Relaxed crystal structures

MgV2B5 (R-3m), relaxed in r2SCAN:
{"group": "R-3m", "cell": {"a": 2.998, "c": 54.697}, "sites": [["V", "6c", 0, 0, 0.0275], ["V", "6c", 0, 0, 0.0819], ["Mg", "6c", 0, 0, 0.143], ["B", "6c", 0, 0, 0.3333], ["B", "6c", 0, 0, 0.3882], ["B", "6c", 0, 0, 0.2784], ["B", "6c", 0, 0, 0.4437], ["B", "6c", 0, 0, 0.223]]}

V2AlB5 (R-3m), relaxed in r2SCAN:
{"group": "R-3m", "cell": {"a": 2.979, "c": 52.979}, "sites": [["V", "6c", 0, 0, 0.0283], ["V", "6c", 0, 0, 0.085], ["Al", "6c", 0, 0, 0.1463], ["B", "6c", 0, 0, 0.3333], ["B", "6c", 0, 0, 0.3905], ["B", "6c", 0, 0, 0.2762], ["B", "6c", 0, 0, 0.4495], ["B", "6c", 0, 0, 0.2171]]}

V3GaB5 (P-3m1), relaxed in r2SCAN:
{"group": "P-3m1", "cell": {"a": 2.977, "c": 21.351}, "sites": [["V", "2c", 0, 0, 0.0704], ["V", "2c", 0, 0, 0.2117], ["V", "2c", 0, 0, 0.3485], ["Ga", "2d", "1/3", "2/3", 0.4468], ["B", "2d", "1/3", "2/3", 0], ["B", "2d", "1/3", "2/3", 0.1416], ["B", "2d", "1/3", "2/3", 0.8584], ["B", "2d", "1/3", "2/3", 0.2841], ["B", "2d", "1/3", "2/3", 0.7157]]}

V3B5As (P-3m1), relaxed in r2SCAN:
{"group": "P-3m1", "cell": {"a": 2.988, "c": 22.705}, "sites": [["V", "2c", 0, 0, 0.0662], ["V", "2c", 0, 0, 0.1985], ["V", "2c", 0, 0, 0.3288], ["As", "2d", "1/3", "2/3", 0.4135], ["B", "2d", "1/3", "2/3", 0], ["B", "2d", "1/3", "2/3", 0.133], ["B", "2d", "1/3", "2/3", 0.8672], ["B", "2d", "1/3", "2/3", 0.2653], ["B", "2d", "1/3", "2/3", 0.7332]]}

V3B4As (P-6m2), relaxed in r2SCAN:
{"group": "P-6m2", "cell": {"a": 3.036, "c": 9.39}, "sites": [["V", "1a", 0, 0, 0], ["V", "2g", 0, 0, 0.3108], ["As", "1d", "1/3", "2/3", 0.5], ["B", "2h", "1/3", "2/3", 0.1597], ["B", "2i", "2/3", "1/3", 0.1609]]}

Mg3V5B12 (P-6m2), relaxed in r2SCAN:
{"group": "P-6m2", "cell": {"a": 3.002, "c": 23.779}, "sites": [["V", "1a", 0, 0, 0], ["V", "2g", 0, 0, 0.1263], ["V", "2g", 0, 0, 0.2514], ["Mg", "2g", 0, 0, 0.3914], ["Mg", "1d", "1/3", "2/3", 0.5], ["B", "2h", "1/3", "2/3", 0.0632], ["B", "2i", "2/3", "1/3", 0.0632], ["B", "2h", "1/3", "2/3", 0.1894], ["B", "2i", "2/3", "1/3", 0.1894], ["B", "2h", "1/3", "2/3", 0.3172], ["B", "2i", "2/3", "1/3", 0.3167]]}

Mg3V5B12 (P-6m2), relaxed in r2SCAN:
{"group": "P-6m2", "cell": {"a": 2.998, "c": 47.928}, "sites": [["Mg", "1a", 0, 0, 0], ["Mg", "2g", 0, 0, 0.3898], ["Mg", "2h", "1/3", "2/3", 0.4452], ["Mg", "1b", 0, 0, 0.5], ["V", "2g", 0, 0, 0.0705], ["V", "2g", 0, 0, 0.1325], ["V", "2g", 0, 0, 0.1952], ["V", "2g", 0, 0, 0.2579], ["V", "2g", 0, 0, 0.3201], ["B", "2h", "1/3", "2/3", 0.0377], ["B", "2i", "2/3", "1/3", 0.0377], ["B", "2h", "1/3", "2/3", 0.1011], ["B", "2i", "2/3", "1/3", 0.1011], ["B", "2h", "1/3", "2/3", 0.1638], ["B", "2i", "2/3", "1/3", 0.1638], ["B", "2h", "1/3", "2/3", 0.2266], ["B", "2i", "2/3", "1/3", 0.2266], ["B", "2h", "1/3", "2/3", 0.2893], ["B", "2i", "2/3", "1/3", 0.2893], ["B", "2h", "1/3", "2/3", 0.3527], ["B", "2i", "2/3", "1/3", 0.3525]]}

Mg3V5B12 (Pmm2), relaxed in r2SCAN:
{"group": "Pmm2", "cell": {"a": 3.181, "b": 2.994, "c": 18.576}, "sites": [["V", "1a", 0, 0, 0.4294], ["Mg", "1b", 0, 0.5, 0.5725], ["Mg", "1c", 0.5, 0, 0.9298], ["Mg", "1d", 0.5, 0.5, 0.0769], ["V", "1a", 0, 0, 0.7069], ["V", "1b", 0, 0.5, 0.2998], ["V", "1c", 0.5, 0, 0.2101], ["V", "1d", 0.5, 0.5, 0.7965], ["B", "1a", 0, 0, 0.0262], ["B", "1b", 0, 0.5, 0.9802], ["B", "1c", 0.5, 0, 0.523], ["B", "1d", 0.5, 0.5, 0.477], ["B", "1a", 0, 0, 0.124], ["B", "1b", 0, 0.5, 0.8829], ["B", "1c", 0.5, 0, 0.6209], ["B", "1d", 0.5, 0.5, 0.3846], ["B", "1a", 0, 0, 0.8306], ["B", "1b", 0, 0.5, 0.1759], ["B", "1c", 0.5, 0, 0.334], ["B", "1d", 0.5, 0.5, 0.6727]]}
